Relaxed surfaces of Ca2Pd2Bi (P4/mbm)

Miller indices refer to the conventional cell with roughly a = 7.8 Å, c = 3.8 Å. A slab's termination, or an adsorbate's site, needn't be the most stable one. Unless it was free, the lattice is the bulk crystal's, which may come from another functional.

A (201) slab (8 Bi, 16 Ca and 16 Pd atoms), relaxed in r2SCAN:
40
Lattice="7.7639 0 0 0 10.9104 0 0 0 24.5787" pbc="T T F"
Ca 5.184 0.317 7.824
Pd 5.095 3.223 7.813
Ca 6.462 5.773 7.824
Pd 6.551 8.678 7.813
Bi 0.07 2.603 8.164
Bi 3.812 8.058 8.164
Ca 2.581 4.934 8.558
Ca 1.301 10.39 8.558
Pd 2.897 1.973 8.879
Pd 0.985 7.428 8.879
Pd 6.777 0.706 10.122
Pd 4.869 6.161 10.122
Ca 5.284 3.158 10.577
Ca 6.362 8.613 10.577
Bi 3.878 0.105 10.999
Bi 0.004 5.56 10.999
Ca 1.289 2.29 11.326
Ca 2.593 7.745 11.326
Pd 2.89 4.764 11.477
Pd 0.992 10.219 11.477
Pd 6.771 3.245 13.101
Pd 4.874 8.7 13.101
Ca 6.475 0.263 13.253
Ca 5.171 5.718 13.253
Bi 3.886 2.448 13.579
Bi 7.76 7.904 13.579
Ca 1.402 4.85 14.001
Ca 2.48 10.306 14.001
Pd 0.987 1.848 14.456
Pd 2.895 7.303 14.456
Pd 4.867 0.58 15.699
Pd 6.779 6.035 15.699
Ca 6.462 3.074 16.021
Ca 5.183 8.529 16.021
Bi 3.952 5.405 16.415
Bi 7.694 10.861 16.415
Ca 2.58 2.236 16.755
Pd 1.213 4.785 16.765
Ca 1.302 7.691 16.755
Pd 2.669 10.24 16.765

A (211) slab (20 Bi, 40 Ca and 40 Pd atoms), relaxed in r2SCAN:
100
Lattice="10.9104 0 0 -5.5249 16.4581 0 0 0 27.8861" pbc="T T F"
Bi 4.839 16.058 7.622
Bi 7.933 4.241 8.31
Ca 4.476 5.709 8.448
Ca 0.219 2.807 8.511
Ca 1.918 15.163 8.549
Ca -0.73 6.812 8.605
Bi -0.457 12.755 8.551
Ca 2.665 11.378 8.729
Pd -0.999 15.575 8.733
Pd 8.68 1.487 8.84
Pd 3.043 3.159 8.804
Pd 7.188 6.905 8.78
Ca -3.544 14.06 8.752
Ca 5.684 2.03 9.129
Pd 0.138 10.043 9.128
Pd 5.484 11.337 9.154
Pd 4.458 13.813 9.212
Ca -2.752 10.097 9.331
Pd 1.544 5.22 9.498
Bi 5.148 8.682 9.663
Bi 2.767 0.783 10.186
Pd 6.162 4.687 10.494
Ca 2.12 7.978 10.63
Pd -2.126 12.448 10.91
Ca 4.855 16.251 10.917
Pd 7.31 0.367 10.996
Pd -0.733 8.386 11.047
Pd 0.624 2.661 11.436
Pd 3.438 10.73 11.375
Ca -0.482 14.874 11.365
Ca 8.46 3.058 11.541
Ca 7.663 6.989 11.475
Ca 3.162 3.995 11.55
Pd 4.553 6.572 11.628
Bi 2.733 13.638 11.556
Bi -0.041 5.613 11.718
Ca 5.873 12.286 11.693
Pd -3.469 14.825 11.727
Ca 0.362 11.149 11.824
Bi 5.224 1.608 12.517
Bi -2.704 10.081 12.821
Ca 5.009 8.914 13.331
Pd 2.132 9.19 13.31
Pd 10.048 1.385 13.391
Ca 2.095 0.814 13.508
Pd 8.738 5.195 13.581
Pd 0.664 13.424 13.723
Ca 5.77 4.836 13.827
Bi 2.623 6.374 13.943
Bi 5.316 14.603 13.943
Ca 2.126 16.052 13.854
Ca -2.405 13.155 14.032
Ca -0.524 7.912 14.059
Pd -0.943 15.783 14.163
Pd 7.418 7.554 14.305
Ca 3.151 11.934 14.378
Pd 6.108 11.364 14.495
Pd 3.114 3.558 14.576
Ca 0.237 3.835 14.555
Bi 7.95 2.668 15.065
Bi 0.022 11.141 15.369
Ca 4.884 1.599 16.062
Ca 10.284 0.462 16.193
Bi 5.287 7.135 16.168
Pd 3.19 14.381 16.159
Pd 0.693 6.177 16.258
Ca 2.084 8.754 16.336
Ca -3.214 9.691 16.345
Bi -3.012 15.569 16.33
Ca 8.493 5.759 16.412
Pd 4.621 10.088 16.45
Pd 1.808 2.019 16.511
Ca 0.203 14.333 16.521
Pd 5.979 4.363 16.839
Pd -2.064 12.381 16.891
Pd 7.372 0.301 16.976
Ca 5.776 12.956 16.969
Ca 3.126 4.771 17.256
Pd -0.916 8.062 17.392
Bi 2.479 11.966 17.7
Bi 0.098 4.066 18.223
Pd 3.702 7.528 18.388
Ca 7.998 2.652 18.555
Pd -0.238 1.411 18.733
Pd -4.737 15.394 18.674
Pd 5.108 2.706 18.758
Ca -0.438 10.719 18.757
Pd -3.434 11.262 19.046
Pd -1.942 5.844 19.106
Pd 2.203 9.589 19.082
Ca 3.265 15.147 19.134
Ca 2.581 1.371 19.157
Pd 0.72 13.632 19.153
Ca 5.976 5.937 19.281
Ca -2.197 14.043 19.337
Bi 0.178 16.452 19.335
Ca 0.77 7.04 19.438
Ca 5.027 9.941 19.375
Bi -2.687 8.507 19.577
Bi 5.793 13.149 20.264

A (100) slab (4 Bi, 8 Ca and 8 Pd atoms), relaxed in r2SCAN:
20
Lattice="3.8327 0 0 0 7.7639 0 0 0 29.3477" pbc="T T F"
Ca 1.916 6.52 7.683
Pd 0 1.037 7.988
Bi 0 3.931 8.946
Pd 0 6.746 9.793
Ca 1.916 1.373 10.126
Ca 1.916 5.205 11.462
Pd 0 2.877 11.707
Bi 0 0.022 12.682
Pd 0 4.735 13.783
Ca 1.916 2.49 14.098
Ca 1.916 6.372 15.25
Pd 0 0.853 15.565
Bi 0 3.904 16.666
Pd 0 6.759 17.641
Ca 1.916 1.323 17.886
Ca 1.916 5.255 19.221
Pd 0 2.864 19.555
Bi 0 0.05 20.402
Pd 0 4.919 21.359
Ca 1.916 2.638 21.665

A (221) slab (10 Bi, 20 Ca and 20 Pd atoms), relaxed in r2SCAN with the first 19 atoms held:
50
Lattice="10.9799 0 0 5.4899 9.4285 0 0 0 25.4988" pbc="T T F"
Bi 5.49 3.035 10.868
Bi 10.98 3.035 10.868
Pd 12.339 7.749 10.868
Pd 15.11 7.749 10.868
Ca 13.725 5.087 11.294
Pd 2.745 2.244 11.973
Pd 8.235 6.943 11.994
Ca 6.339 9.307 11.984
Ca 10.131 9.307 11.984
Ca 8.235 4.099 12.674
Pd 6.849 1.437 13.1
Pd 9.62 1.437 13.1
Bi 5.49 6.151 13.1
Bi 10.98 6.151 13.1
Ca 13.725 8.203 13.526
Pd 2.745 0.63 14.226
Ca 4.641 2.995 14.216
Ca 11.829 2.995 14.216
Pd 13.725 5.36 14.205
Pd 8.235 5.142 7.528
Ca 6.351 2.895 7.679
Ca 10.119 2.895 7.679
Pd 8.235 0.547 7.758
Ca 13.725 7.119 8.216
Bi 5.424 9.126 8.588
Bi 11.046 9.126 8.588
Pd 4.07 4.356 8.795
Pd 12.4 4.356 8.795
Ca 2.745 1.74 9.083
Pd 8.235 8.418 9.626
Ca 6.333 6.124 9.658
Ca 10.137 6.124 9.658
Pd 8.235 3.758 9.781
Ca 8.235 0.932 10.505
Ca 8.235 7.238 14.826
Pd 6.826 4.581 15.376
Pd 9.643 4.581 15.376
Bi 5.404 9.242 15.381
Bi 11.065 9.242 15.381
Ca 8.235 1.962 15.794
Pd 13.725 8.538 16.256
Ca 4.637 6.209 16.441
Ca 11.833 6.209 16.441
Pd 2.745 3.785 16.652
Ca 2.745 0.964 17.164
Pd 6.901 7.784 17.254
Pd 9.568 7.784 17.254
Bi 5.4 3.226 17.429
Bi 11.07 3.226 17.429
Ca 8.235 5.151 17.901
